Relaxed structures from a DFT study of one He atom in amorphous SiO2 with one OH group to six Si (modelled as Si36O75H6)

They can include metastable forms, forms that only their symmetry keeps from distorting, and reference structures, such as a clean host or a free molecule. Many lattices were held, and may come from another functional. Learned potentials proposed many of the starting structures, and made any amorphous part.

A cell of the film with one added He (6 H, 1 He, 75 O and 36 Si atoms), relaxed in r2SCAN+rVV10:
118
Lattice="11.7475 0.0264 -0.0917 0.0264 11.8436 -0.0586 -0.0916 -0.0584 12.0127" pbc="T T T"
Si 2.797 6.461 0.085
Si 5.588 10.455 0.12
O 9.127 10.754 0.28
Si 9.983 7.424 0.366
O 1.952 7.803 0.429
O 9.595 5.874 0.503
O 0.5 9.975 0.47
O 2.018 5.141 0.56
Si 9.502 0.437 0.656
O 11.119 0.484 0.835
Si 10.023 4.342 0.809
O 4.26 6.676 0.754
O 4.938 9.284 1.013
O 6.004 11.75 0.992
Si 2.722 1.568 1.127
O 1.961 0.158 1.313
Si 0.55 11.289 1.401
O 1.78 2.759 1.644
O 11.447 4.346 1.555
O 8.903 3.615 1.733
Si 1.305 4.291 1.722
Si 4.766 7.856 1.746
O 10.44 8.051 1.775
O 4.093 1.54 1.979
O 8.897 0.98 2.06
Si 5.593 0.997 2.188
O 6.636 2.231 2.164
O 6.196 7.458 2.403
Si 8.213 2.375 2.539
O 7.486 9.773 2.837
O 3.601 8.014 2.867
O 0.356 10.881 2.95
O 1.75 4.987 3.105
H 6.987 10.559 3.108
Si 10.182 7.79 3.341
Si 7.179 8.293 3.4
O 5.71 0.179 3.596
O 8.6 7.547 3.589
O 10.985 6.456 3.763
O 8.37 2.56 4.148
Si 3.266 8.784 4.238
O 10.775 9.042 4.157
Si 0.328 9.976 4.284
O 4.144 10.124 4.292
O 1.69 9.067 4.385
O 2.244 2.892 4.591
Si 1.905 4.476 4.62
O 6.953 4.621 4.719
O 6.436 8.346 4.835
Si 4.809 11.509 4.766
O 4.937 2.676 4.902
H 5.366 3.546 4.924
O 9.637 4.639 5.044
Si 10.9 5.609 5.135
O 3.523 0.618 5.155
Si 8.278 3.798 5.198
H 6.667 5.394 5.238
Si 3.478 2.216 5.393
O 0.501 4.701 5.412
O 3.144 5.194 5.357
H 3.251 6.161 5.421
O 3.869 7.825 5.442
O 0.16 10.914 5.582
Si 5.42 7.892 5.987
O 5.785 11.292 6.034
O 10.74 6.674 6.334
O 5.899 6.42 6.479
O 8.151 3.454 6.79
H 0.221 3.336 6.945
O 3.105 2.491 6.956
O 5.509 8.94 7.192
Si 0.039 10.763 7.19
Si 6.16 10.419 7.346
O 5.059 4.128 7.444
O 11.377 2.92 7.478
O 7.751 10.251 7.485
O 1.144 9.67 7.616
O 10.336 10.256 7.56
Si 5.711 5.545 7.848
Si 10.16 6.738 7.842
O 0.335 0.335 7.928
O 9.05 7.944 7.92
Si 3.659 3.563 8.014
Si 8.352 4.217 8.221
O 9.572 5.271 8.192
O 2.318 7.422 8.224
Si 9.032 9.555 8.187
O 2.647 4.813 8.267
O 7.1 5.206 8.547
Si 0.072 1.763 8.628
Si 1.976 8.911 8.748
O 5.525 11.108 8.662
O 4.703 6.368 8.794
O 11.394 7.053 8.817
Si 3.084 6.215 8.948
O 3.412 9.61 8.956
O 3.128 0.338 9.317
O 3.899 2.842 9.441
O 8.471 3.119 9.405
O 1.355 2.204 9.511
Si 4.137 10.934 9.482
O 10.601 1.621 9.58
H 11.224 7.169 9.77
O 8.957 9.837 9.784
Si 2.824 1.765 9.999
O 1.207 8.982 10.17
Si 9.499 2.409 10.438
O 2.795 6.256 10.513
O 4.384 10.85 11.067
Si 8.347 9.657 11.267
O 6.756 9.864 11.28
O 8.855 1.309 11.448
O 10.125 3.555 11.394
O 11.171 7.656 11.4
O 2.973 1.736 11.588
He 6.472 4.304 11.61
Si 0.744 8.598 11.654
O 8.622 8.145 11.777

A cell of the film with one added He (6 H, 1 He, 75 O and 36 Si atoms), relaxed in r2SCAN+rVV10:
118
Lattice="11.7475 0.0264 -0.0917 0.0264 11.8436 -0.0586 -0.0916 -0.0584 12.0127" pbc="T T T"
Si 2.799 6.463 0.08
Si 5.591 10.452 0.118
O 9.13 10.755 0.279
Si 9.988 7.425 0.365
O 1.959 7.807 0.422
O 9.602 5.874 0.498
O 0.503 9.977 0.466
O 2.016 5.145 0.558
Si 9.505 0.437 0.654
O 4.262 6.675 0.749
O 11.121 0.485 0.834
Si 10.027 4.341 0.803
O 4.941 9.282 1.013
O 6.004 11.749 0.989
Si 2.726 1.567 1.124
O 1.963 0.159 1.31
Si 0.553 11.29 1.399
O 1.785 2.761 1.636
O 11.448 4.342 1.554
O 8.902 3.616 1.723
Si 1.307 4.291 1.719
Si 4.768 7.853 1.743
O 10.445 8.051 1.774
O 4.094 1.538 1.98
O 8.898 0.981 2.057
Si 5.595 0.996 2.187
O 6.637 2.23 2.159
O 6.199 7.455 2.401
Si 8.213 2.378 2.532
O 7.488 9.771 2.835
O 3.603 8.01 2.864
O 0.36 10.88 2.947
O 1.752 4.985 3.102
H 6.989 10.557 3.106
Si 10.185 7.79 3.34
Si 7.181 8.291 3.398
O 5.715 0.177 3.594
O 8.602 7.546 3.586
O 10.99 6.457 3.762
O 8.371 2.568 4.14
Si 3.268 8.781 4.234
O 10.776 9.042 4.156
Si 0.331 9.975 4.281
O 4.147 10.12 4.288
O 1.692 9.065 4.382
O 2.245 2.889 4.586
Si 1.905 4.473 4.617
O 6.951 4.622 4.716
O 6.439 8.344 4.833
Si 4.812 11.506 4.763
O 4.937 2.672 4.901
H 5.364 3.544 4.923
O 9.634 4.645 5.043
Si 10.902 5.609 5.133
O 3.525 0.614 5.152
Si 8.276 3.802 5.194
H 6.664 5.395 5.236
Si 3.478 2.212 5.389
O 0.5 4.697 5.408
O 3.143 5.191 5.357
H 3.251 6.159 5.417
O 3.871 7.822 5.438
O 0.163 10.913 5.58
He 9.119 0.533 5.996
Si 5.422 7.889 5.983
O 5.788 11.288 6.032
O 10.746 6.672 6.335
O 5.899 6.417 6.475
O 8.151 3.452 6.785
H 0.23 3.34 6.949
O 3.102 2.486 6.952
O 5.51 8.936 7.189
Si 0.042 10.76 7.187
Si 6.163 10.414 7.343
O 5.055 4.124 7.436
O 11.384 2.919 7.476
O 7.754 10.244 7.484
O 1.148 9.668 7.61
O 10.341 10.251 7.56
Si 5.709 5.54 7.843
Si 10.164 6.733 7.841
O 0.338 0.333 7.925
O 9.055 7.94 7.921
Si 3.657 3.558 8.009
Si 8.352 4.213 8.216
O 9.57 5.268 8.187
O 2.316 7.418 8.219
Si 9.036 9.552 8.187
O 2.643 4.807 8.264
O 7.097 5.2 8.543
Si 0.076 1.76 8.626
Si 1.978 8.908 8.743
O 5.527 11.103 8.659
O 4.699 6.363 8.787
O 11.398 7.043 8.819
Si 3.081 6.21 8.943
O 3.415 9.604 8.952
O 3.131 0.333 9.315
O 3.901 2.837 9.435
O 8.472 3.117 9.402
O 1.358 2.198 9.513
Si 4.14 10.929 9.479
O 10.603 1.618 9.575
H 11.227 7.162 9.771
O 8.96 9.837 9.783
Si 2.829 1.76 9.997
O 1.208 8.983 10.163
Si 9.503 2.408 10.434
O 2.795 6.254 10.509
O 4.386 10.844 11.064
Si 8.351 9.657 11.267
O 6.759 9.863 11.28
O 8.859 1.309 11.446
O 10.131 3.555 11.387
O 11.176 7.657 11.399
O 2.983 1.732 11.586
Si 0.748 8.6 11.649
O 8.627 8.144 11.776

A cell of the film with one added He (6 H, 1 He, 75 O and 36 Si atoms), relaxed in r2SCAN+rVV10:
118
Lattice="11.7475 0.0264 -0.0917 0.0264 11.8436 -0.0586 -0.0916 -0.0584 12.0127" pbc="T T T"
Si 2.797 6.458 0.085
Si 5.592 10.451 0.116
O 9.128 10.75 0.282
Si 9.985 7.419 0.37
O 1.952 7.8 0.43
O 9.598 5.868 0.505
O 0.5 9.973 0.468
O 2.02 5.137 0.561
Si 9.501 0.433 0.66
O 11.118 0.48 0.84
Si 10.027 4.337 0.814
O 4.261 6.673 0.752
O 4.941 9.28 1.01
O 6.008 11.745 0.989
Si 2.721 1.564 1.129
O 1.959 0.155 1.321
Si 0.549 11.284 1.404
O 1.783 2.757 1.65
O 11.451 4.344 1.56
O 8.908 3.61 1.74
Si 1.308 4.289 1.726
Si 4.768 7.852 1.744
O 10.445 8.043 1.779
O 4.095 1.534 1.975
O 8.894 0.974 2.063
Si 5.596 0.993 2.185
O 6.636 2.229 2.159
O 6.199 7.454 2.402
Si 8.212 2.371 2.542
O 7.492 9.766 2.838
O 3.605 8.011 2.867
O 0.352 10.87 2.95
O 1.755 4.988 3.107
H 6.994 10.554 3.107
Si 10.185 7.779 3.345
Si 7.182 8.287 3.401
O 5.715 0.176 3.593
O 8.601 7.538 3.591
He 11.29 1.972 3.815
O 10.985 6.443 3.765
O 8.36 2.553 4.153
Si 3.269 8.782 4.237
O 10.779 9.029 4.164
Si 0.329 9.967 4.285
O 4.146 10.122 4.29
O 1.693 9.063 4.386
O 2.261 2.895 4.589
Si 1.915 4.477 4.621
O 6.964 4.626 4.723
O 6.44 8.341 4.835
Si 4.815 11.506 4.764
O 4.951 2.673 4.912
H 5.375 3.546 4.928
O 9.649 4.616 5.048
Si 10.905 5.597 5.137
O 3.531 0.618 5.154
Si 8.28 3.792 5.203
H 6.677 5.397 5.245
Si 3.489 2.215 5.395
O 0.511 4.697 5.416
O 3.153 5.198 5.358
H 3.257 6.166 5.423
O 3.872 7.825 5.443
O 0.16 10.909 5.581
Si 5.424 7.889 5.988
O 5.792 11.287 6.03
O 10.738 6.662 6.335
O 5.899 6.417 6.482
O 8.149 3.452 6.796
H 0.221 3.328 6.939
O 3.109 2.487 6.957
O 5.512 8.937 7.193
Si 0.038 10.757 7.189
Si 6.162 10.417 7.346
O 5.059 4.124 7.449
O 11.375 2.912 7.47
O 7.752 10.249 7.492
O 1.144 9.666 7.615
O 10.336 10.249 7.558
Si 10.159 6.732 7.842
O 0.332 0.33 7.928
Si 5.709 5.542 7.851
O 9.048 7.938 7.917
Si 3.659 3.558 8.017
Si 8.35 4.214 8.227
O 9.572 5.266 8.198
O 2.316 7.418 8.222
Si 9.033 9.55 8.188
O 2.645 4.808 8.266
Si 0.068 1.759 8.625
O 7.099 5.205 8.552
Si 1.975 8.906 8.747
O 5.52 11.109 8.657
O 4.7 6.366 8.795
O 11.393 7.053 8.816
Si 3.081 6.211 8.948
O 3.412 9.605 8.955
O 3.122 0.333 9.319
O 3.895 2.836 9.444
O 8.467 3.119 9.413
O 1.351 2.201 9.507
Si 4.135 10.931 9.481
O 10.598 1.62 9.577
H 11.223 7.168 9.77
O 8.964 9.828 9.786
Si 2.819 1.76 9.999
O 1.208 8.978 10.169
Si 9.5 2.406 10.441
O 2.791 6.253 10.513
O 4.387 10.847 11.065
Si 8.35 9.651 11.269
O 6.759 9.86 11.277
O 10.13 3.548 11.4
O 11.171 7.652 11.402
O 8.856 1.304 11.451
O 2.963 1.73 11.589
Si 0.745 8.594 11.654
O 8.624 8.14 11.783

A cell of the film with one added He (6 H, 1 He, 75 O and 36 Si atoms), relaxed in r2SCAN+rVV10:
118
Lattice="11.7475 0.0264 -0.0917 0.0264 11.8436 -0.0586 -0.0916 -0.0584 12.0127" pbc="T T T"
Si 2.799 6.458 0.077
Si 5.593 10.452 0.115
O 9.133 10.749 0.277
Si 9.987 7.419 0.359
O 1.956 7.8 0.421
O 9.6 5.868 0.492
O 0.504 9.972 0.465
O 2.02 5.137 0.552
Si 9.508 0.432 0.653
O 4.262 6.672 0.746
O 11.125 0.48 0.832
Si 10.029 4.337 0.803
O 4.94 9.279 1.004
O 6.01 11.743 0.992
Si 2.727 1.566 1.12
O 1.967 0.156 1.305
Si 0.557 11.286 1.396
O 1.785 2.756 1.639
O 11.451 4.343 1.552
O 8.907 3.611 1.727
Si 1.309 4.288 1.717
Si 4.768 7.852 1.738
O 10.445 8.043 1.768
O 4.098 1.538 1.971
O 8.903 0.976 2.057
Si 5.598 0.993 2.185
O 6.642 2.226 2.162
O 6.198 7.455 2.397
Si 8.219 2.372 2.535
O 7.489 9.769 2.831
O 3.604 8.011 2.861
O 0.366 10.876 2.944
O 1.755 4.986 3.098
H 6.99 10.556 3.102
Si 10.185 7.785 3.335
Si 7.182 8.29 3.394
O 5.712 0.176 3.594
O 8.602 7.543 3.582
O 10.987 6.452 3.759
O 8.377 2.556 4.145
O 10.778 9.038 4.149
Si 3.269 8.778 4.233
Si 0.333 9.97 4.277
O 4.146 10.119 4.289
O 1.693 9.06 4.382
O 2.246 2.888 4.581
Si 1.908 4.472 4.613
O 6.957 4.615 4.716
O 6.441 8.343 4.83
Si 4.81 11.505 4.763
O 4.938 2.67 4.898
H 5.367 3.541 4.921
O 9.64 4.635 5.043
Si 10.903 5.605 5.13
O 3.523 0.614 5.151
Si 8.281 3.793 5.196
H 6.67 5.389 5.234
Si 3.478 2.212 5.386
O 0.504 4.697 5.406
O 3.148 5.189 5.351
H 3.255 6.156 5.416
O 3.874 7.819 5.436
O 0.162 10.91 5.575
Si 5.425 7.888 5.982
O 5.787 11.289 6.03
O 10.744 6.67 6.33
O 5.905 6.417 6.475
O 8.153 3.449 6.788
O 3.101 2.49 6.948
H 0.224 3.337 6.94
O 5.511 8.937 7.186
Si 0.042 10.762 7.183
Si 6.164 10.416 7.341
O 5.056 4.125 7.433
O 11.38 2.922 7.473
O 7.755 10.246 7.479
O 1.148 9.672 7.61
O 10.34 10.255 7.555
Si 5.711 5.54 7.842
Si 10.164 6.734 7.838
O 0.338 0.336 7.917
O 9.056 7.942 7.916
Si 3.655 3.563 8.003
Si 8.353 4.212 8.218
O 9.57 5.269 8.187
O 2.321 7.425 8.217
Si 9.037 9.554 8.182
O 2.642 4.814 8.254
O 7.098 5.198 8.545
Si 0.073 1.761 8.62
Si 1.98 8.912 8.742
O 5.53 11.105 8.657
O 4.701 6.364 8.786
O 11.399 7.046 8.812
Si 3.082 6.214 8.939
O 3.415 9.611 8.953
O 3.135 0.341 9.311
O 3.893 2.847 9.432
O 8.473 3.118 9.405
O 1.354 2.2 9.508
Si 4.142 10.935 9.478
O 10.601 1.615 9.57
H 11.229 7.164 9.765
O 8.961 9.836 9.779
Si 2.825 1.766 9.992
O 1.21 8.982 10.163
Si 9.504 2.403 10.433
O 2.794 6.252 10.505
O 4.391 10.853 11.063
He 6.007 2.366 11.27
Si 8.352 9.654 11.263
O 6.761 9.862 11.276
O 8.861 1.302 11.444
O 10.135 3.546 11.39
O 11.175 7.653 11.393
O 2.977 1.737 11.582
Si 0.748 8.595 11.647
O 8.627 8.14 11.77

A cell of the film with one added He (6 H, 1 He, 75 O and 36 Si atoms), relaxed in r2SCAN+rVV10:
118
Lattice="11.7475 0.0264 -0.0917 0.0264 11.8436 -0.0586 -0.0916 -0.0584 12.0127" pbc="T T T"
Si 2.796 6.457 0.091
Si 5.574 10.454 0.12
O 9.108 10.748 0.278
Si 9.971 7.418 0.356
O 1.944 7.794 0.436
O 9.582 5.868 0.494
O 0.489 9.965 0.482
O 2.027 5.133 0.572
Si 9.485 0.431 0.653
O 11.102 0.475 0.831
Si 10.013 4.34 0.817
O 4.259 6.68 0.756
O 4.922 9.291 1.024
O 5.996 11.752 0.986
Si 2.705 1.572 1.126
O 1.945 0.16 1.307
Si 0.537 11.287 1.401
O 11.441 4.356 1.554
O 1.768 2.76 1.661
O 8.896 3.618 1.749
Si 1.298 4.294 1.733
Si 4.757 7.859 1.751
O 10.419 8.05 1.766
O 4.082 1.54 1.967
O 8.884 0.979 2.058
Si 5.582 0.999 2.181
O 6.626 2.232 2.16
O 6.19 7.465 2.405
Si 8.201 2.373 2.543
O 7.479 9.781 2.84
O 3.594 8.007 2.875
O 0.351 10.889 2.953
O 1.732 4.996 3.116
H 6.978 10.566 3.109
Si 10.168 7.793 3.333
Si 7.17 8.302 3.403
O 5.694 0.182 3.59
O 8.588 7.551 3.592
O 10.973 6.459 3.752
O 10.763 9.046 4.146
O 8.351 2.553 4.155
Si 3.254 8.785 4.24
Si 0.318 9.976 4.282
O 4.123 10.13 4.283
O 1.676 9.063 4.385
O 2.215 2.908 4.607
Si 1.888 4.494 4.634
O 6.944 4.62 4.723
O 6.425 8.357 4.835
Si 4.784 11.518 4.756
O 4.913 2.687 4.886
H 5.35 3.553 4.918
O 9.633 4.629 5.025
O 3.497 0.629 5.133
Si 10.878 5.62 5.128
Si 8.27 3.798 5.199
H 6.659 5.396 5.239
Si 3.458 2.225 5.387
O 0.489 4.735 5.433
O 3.134 5.206 5.365
H 3.242 6.173 5.433
O 3.86 7.838 5.452
O 0.148 10.909 5.583
Si 5.414 7.901 5.991
O 5.749 11.306 6.032
O 10.679 6.695 6.313
O 5.89 6.427 6.478
O 8.154 3.473 6.796
O 3.105 2.488 6.956
H 0.199 3.354 6.958
O 5.51 8.949 7.196
Si 0.021 10.759 7.19
Si 6.138 10.44 7.344
O 5.053 4.13 7.447
O 11.352 2.923 7.477
O 7.732 10.3 7.48
O 1.129 9.672 7.623
O 10.317 10.249 7.553
Si 5.702 5.55 7.847
Si 10.109 6.777 7.823
O 0.31 0.335 7.923
O 8.975 7.962 7.887
Si 3.656 3.558 8.016
Si 8.35 4.234 8.228
O 9.565 5.299 8.209
O 2.292 7.413 8.235
Si 8.999 9.572 8.175
O 2.642 4.807 8.273
O 7.091 5.217 8.549
Si 0.052 1.763 8.623
O 5.498 11.12 8.661
O 4.69 6.376 8.788
O 11.338 7.165 8.777
Si 1.958 8.906 8.752
Si 3.075 6.212 8.952
O 3.399 9.601 8.952
O 3.095 0.327 9.327
O 3.891 2.827 9.438
O 8.467 3.134 9.41
O 1.341 2.207 9.497
Si 4.114 10.929 9.485
O 10.587 1.619 9.582
H 11.187 7.236 9.738
O 8.933 9.841 9.774
Si 2.804 1.762 9.996
He 0.35 4.826 10.158
O 1.205 8.985 10.182
Si 9.485 2.404 10.441
O 2.795 6.251 10.52
O 4.368 10.845 11.069
Si 8.33 9.653 11.26
O 6.738 9.854 11.281
O 8.835 1.298 11.442
O 10.111 3.536 11.412
O 11.166 7.646 11.398
O 2.942 1.749 11.587
Si 0.737 8.59 11.662
O 8.615 8.139 11.758

A cell of the film with one added He (6 H, 1 He, 75 O and 36 Si atoms), relaxed in r2SCAN+rVV10:
118
Lattice="11.7475 0.0264 -0.0917 0.0264 11.8436 -0.0586 -0.0916 -0.0584 12.0127" pbc="T T T"
Si 2.824 6.457 0.073
Si 5.614 10.456 0.106
Si 10.015 7.423 0.339
O 9.152 10.755 0.27
O 1.973 7.792 0.422
O 9.633 5.87 0.469
O 0.531 9.973 0.456
Si 9.532 0.437 0.644
O 2.057 5.131 0.553
O 4.289 6.682 0.735
O 11.149 0.479 0.825
Si 10.061 4.342 0.794
O 4.96 9.29 1.004
O 6.032 11.754 0.974
Si 2.75 1.574 1.113
O 1.994 0.16 1.282
Si 0.586 11.288 1.384
O 1.803 2.756 1.644
O 11.479 4.356 1.552
O 8.933 3.621 1.716
Si 1.337 4.291 1.718
Si 4.795 7.858 1.731
O 10.475 8.046 1.748
O 8.928 0.986 2.046
O 4.122 1.543 1.963
O 6.666 2.233 2.147
Si 5.622 1 2.171
O 6.228 7.46 2.382
Si 8.242 2.381 2.523
O 7.515 9.774 2.82
O 3.635 8.011 2.858
O 0.409 10.882 2.936
O 1.784 4.99 3.098
H 7.015 10.56 3.093
Si 10.217 7.792 3.314
Si 7.212 8.293 3.381
O 5.739 0.18 3.578
O 8.634 7.549 3.563
O 11.02 6.458 3.739
O 8.395 2.568 4.133
O 10.81 9.045 4.127
Si 3.301 8.782 4.229
Si 0.366 9.975 4.267
O 4.176 10.124 4.283
O 1.724 9.062 4.379
O 2.264 2.899 4.591
Si 1.937 4.486 4.616
O 6.991 4.636 4.712
Si 4.837 11.514 4.749
O 6.474 8.341 4.818
O 4.961 2.684 4.877
H 5.388 3.555 4.914
O 9.679 4.635 5.022
O 3.549 0.624 5.13
Si 10.931 5.62 5.115
Si 8.313 3.806 5.184
H 6.706 5.404 5.239
O 3.183 5.197 5.347
Si 3.506 2.22 5.378
O 0.537 4.725 5.411
H 3.29 6.164 5.418
O 3.909 7.827 5.434
O 0.189 10.911 5.566
Si 5.461 7.898 5.978
O 5.81 11.309 6.02
O 10.751 6.693 6.303
O 5.941 6.432 6.482
O 8.193 3.467 6.779
O 3.149 2.488 6.945
H 0.24 3.356 6.945
O 5.55 8.954 7.175
Si 0.072 10.768 7.175
Si 6.191 10.438 7.331
O 5.096 4.134 7.425
O 11.398 2.923 7.467
O 7.783 10.28 7.47
O 1.166 9.667 7.603
O 10.366 10.278 7.553
Si 5.748 5.547 7.845
Si 10.184 6.762 7.815
O 0.382 0.342 7.905
O 9.07 7.966 7.894
Si 3.698 3.567 7.997
Si 8.396 4.226 8.21
O 2.681 4.814 8.248
O 9.605 5.294 8.178
O 2.359 7.425 8.211
Si 9.059 9.576 8.172
O 7.134 5.2 8.546
Si 0.109 1.765 8.611
O 5.554 11.123 8.648
Si 2.01 8.913 8.73
O 4.737 6.361 8.797
O 11.423 7.092 8.778
Si 3.116 6.214 8.937
O 3.442 9.625 8.923
O 3.158 0.35 9.313
O 3.937 2.851 9.428
O 8.528 3.129 9.392
O 1.392 2.22 9.488
Si 4.166 10.944 9.466
O 10.645 1.608 9.57
H 11.26 7.187 9.735
O 8.981 9.847 9.77
Si 2.858 1.78 9.987
O 1.258 8.982 10.161
Si 9.547 2.405 10.426
O 2.813 6.25 10.5
O 4.411 10.847 11.051
Si 8.374 9.659 11.254
O 6.782 9.861 11.27
O 8.891 1.308 11.432
O 10.18 3.542 11.388
O 11.201 7.661 11.37
O 3 1.762 11.577
Si 0.777 8.595 11.639
He 6.524 4.828 11.71
O 8.653 8.145 11.756

A cell of the film with one added He (6 H, 1 He, 75 O and 36 Si atoms), relaxed in r2SCAN+rVV10:
118
Lattice="12.1212 -0.1404 -0.359 -0.1419 11.7578 -0.3131 -0.3611 -0.3112 11.8695" pbc="T T T"
O 7.958 0.918 -0.175
O 9.272 9.618 -0.195
O 0.417 0.039 0.02
Si 1.929 0.578 0.197
Si 7.61 4.341 0.206
O 10.507 1.411 0.274
O 8.802 3.33 0.599
O 7.939 5.874 0.571
O 1.773 2.089 0.737
Si 9.003 1.729 0.753
Si 2.223 3.631 0.759
O 6.28 3.785 0.917
O 2.53 11.339 0.93
O 3.452 7.661 1.178
O 3.722 3.613 1.337
Si 9.755 9.274 1.307
O 11.37 9.273 1.347
O 1.282 4.59 1.66
O 9.353 7.769 1.737
Si 5.097 4.178 1.922
Si 8.029 6.856 1.86
O 6.817 7.945 1.898
O 5.026 5.776 2.04
O 8.856 1.244 2.281
O 0.447 7.071 2.256
O 9.13 10.375 2.305
Si 3.962 6.9 2.506
Si 2.105 10.946 2.456
Si 0.227 8.609 2.71
O 1.632 9.41 2.658
Si 1.207 5.745 2.793
O 5.768 10.22 2.795
O 1.024 0.177 3.135
O 8.062 5.857 3.13
O 2.708 6.192 3.24
Si 6.131 8.691 3.159
Si 9.286 0.078 3.328
O 5.421 3.534 3.349
O 3.35 11.147 3.44
O 4.743 7.909 3.5
O 5.609 0.953 3.783
O 11.671 8.496 3.824
Si 4.92 11.204 3.766
O 10.783 0.338 3.887
O 0.352 2.543 4.074
O 0.401 5.171 4.062
H 7.996 6.138 4.051
Si 0.196 0.95 4.27
O 3.314 2.3 4.263
Si 4.936 2.343 4.297
H 7.47 0.653 4.447
O 7.151 8.675 4.408
O 8.256 0.096 4.574
H 2.859 1.872 5.002
Si 0.227 3.871 4.989
O 10.862 3.684 5.291
Si 11.167 8.688 5.336
O 5.053 10.815 5.328
O 9.577 9.038 5.408
O 0.864 0.587 5.708
Si 8.038 8.655 5.742
O 5.498 2.602 5.78
H 5.913 10.706 5.759
O 1.348 3.936 6.158
O 11.442 7.325 6.161
O 7.964 7.116 6.264
O -0.093 10.009 6.368
O 4.712 5.01 6.699
Si 0.394 11.493 6.732
Si 10.379 4.004 6.798
O 8.929 4.722 6.811
O 7.364 9.659 6.844
Si 4.863 3.427 7.007
H 5.343 5.611 7.12
O 3.381 2.8 7.312
O 11.498 5.013 7.431
O 11.466 0.305 7.525
Si 8.46 6.145 7.463
Si 1.94 3.506 7.597
Si 11.313 6.606 7.605
O 1.746 11.519 7.622
O 10.366 2.681 7.717
O 5.883 3.186 8.231
O 9.786 6.798 8.151
Si 11.555 1.737 8.275
O 0.89 2.504 8.314
O 7.205 5.979 8.455
Si 7.193 9.78 8.463
O 2.246 4.708 8.647
O 3.549 10.207 8.949
O 7.05 11.342 8.934
O 0.279 7.302 8.999
O 5.856 9.018 8.998
O 8.49 9.056 9.106
Si 2.106 10.898 9.065
H 7.232 5.343 9.193
O 0.929 9.831 9.36
Si 5.655 3.123 9.815
O 11.372 1.524 9.861
Si 4.686 9.635 9.946
O 9.861 11.045 9.897
Si 2.864 4.665 10.142
Si 0.35 8.512 10.072
O 4.269 3.854 10.188
O 10.953 8.633 10.189
Si 9.583 9.483 10.215
O 5.66 1.576 10.264
O 6.918 3.942 10.473
O 2.288 0.215 10.606
Si 6.495 0.233 10.586
He 10.706 5.172 10.744
O 3.116 6.161 10.667
O 5.333 10.851 10.819
Si 10.92 0.397 10.927
O 4.016 8.569 10.936
O 1.83 3.904 11.122
O 1.376 8.084 11.246
Si 2.894 7.54 11.468

A cell of the film with one added He (6 H, 1 He, 75 O and 36 Si atoms), relaxed in r2SCAN+rVV10:
118
Lattice="12.1212 -0.1404 -0.359 -0.1419 11.7578 -0.3131 -0.3611 -0.3112 11.8695" pbc="T T T"
O 7.959 0.912 -0.178
O 9.27 9.613 -0.197
O 0.417 0.036 0.017
Si 1.929 0.575 0.194
Si 7.611 4.341 0.203
O 10.507 1.407 0.274
O 8.801 3.327 0.594
O 7.939 5.873 0.57
O 1.774 2.086 0.736
Si 9.002 1.727 0.751
Si 2.222 3.628 0.756
O 6.28 3.784 0.914
O 2.53 11.335 0.926
O 3.454 7.663 1.173
O 3.722 3.615 1.332
Si 9.752 9.273 1.306
O 11.368 9.274 1.347
O 1.281 4.589 1.654
O 9.353 7.768 1.74
Si 5.097 4.179 1.919
Si 8.028 6.856 1.859
O 6.817 7.947 1.893
O 5.028 5.776 2.036
O 8.854 1.245 2.28
O 0.446 7.071 2.253
O 9.124 10.375 2.301
Si 3.963 6.901 2.501
Si 2.106 10.945 2.453
Si 0.226 8.609 2.708
O 1.631 9.409 2.656
Si 1.207 5.745 2.788
O 5.768 10.22 2.791
O 1.027 0.178 3.131
O 8.056 5.858 3.131
O 2.708 6.192 3.234
Si 6.131 8.692 3.154
Si 9.284 0.077 3.325
O 5.419 3.535 3.346
O 3.351 11.147 3.437
O 4.742 7.91 3.495
O 5.609 0.953 3.781
O 11.673 8.493 3.822
Si 4.92 11.204 3.763
O 10.783 0.332 3.881
O 0.349 2.542 4.068
O 0.404 5.17 4.059
H 7.988 6.142 4.05
Si 0.196 0.948 4.265
O 3.313 2.301 4.259
Si 4.935 2.344 4.294
H 7.472 0.655 4.446
O 7.151 8.674 4.403
O 8.257 0.097 4.573
H 2.858 1.872 4.997
Si 0.228 3.869 4.984
O 10.863 3.683 5.287
Si 11.166 8.688 5.333
O 5.054 10.815 5.325
O 9.577 9.04 5.403
O 0.862 0.588 5.705
Si 8.039 8.655 5.737
O 5.498 2.603 5.777
H 5.913 10.7 5.756
O 1.349 3.932 6.154
O 11.44 7.325 6.159
He 2.679 8.049 6.245
O 7.966 7.115 6.256
O -0.093 10.009 6.365
O 4.713 5.01 6.699
Si 0.393 11.494 6.728
Si 10.38 4.003 6.794
O 8.93 4.72 6.805
O 7.364 9.658 6.839
Si 4.863 3.426 7.005
H 5.343 5.61 7.123
O 3.381 2.798 7.31
O 11.498 5.012 7.426
O 11.465 0.304 7.522
Si 8.46 6.143 7.455
Si 1.94 3.504 7.593
Si 11.311 6.605 7.603
O 1.746 11.52 7.618
O 10.367 2.681 7.715
O 9.784 6.795 8.147
O 5.884 3.182 8.229
Si 11.555 1.736 8.273
O 0.89 2.503 8.311
O 7.202 5.976 8.445
Si 7.193 9.78 8.458
O 2.245 4.707 8.643
O 3.547 10.204 8.945
O 7.05 11.341 8.929
O 0.277 7.301 8.997
O 5.856 9.018 8.99
O 8.49 9.055 9.102
Si 2.104 10.897 9.06
H 7.231 5.345 9.188
O 0.926 9.829 9.352
Si 5.655 3.123 9.813
O 11.372 1.52 9.859
Si 4.685 9.633 9.94
O 9.858 11.043 9.896
Si 2.862 4.662 10.137
Si 0.349 8.512 10.068
O 4.269 3.854 10.183
O 10.952 8.632 10.185
Si 9.581 9.481 10.213
O 5.661 1.576 10.263
O 6.918 3.943 10.47
O 2.286 0.212 10.603
Si 6.495 0.231 10.583
O 3.111 6.157 10.665
O 5.333 10.848 10.813
Si 10.92 0.394 10.926
O 4.019 8.563 10.928
O 1.831 3.896 11.116
O 1.378 8.087 11.241
Si 2.894 7.539 11.463
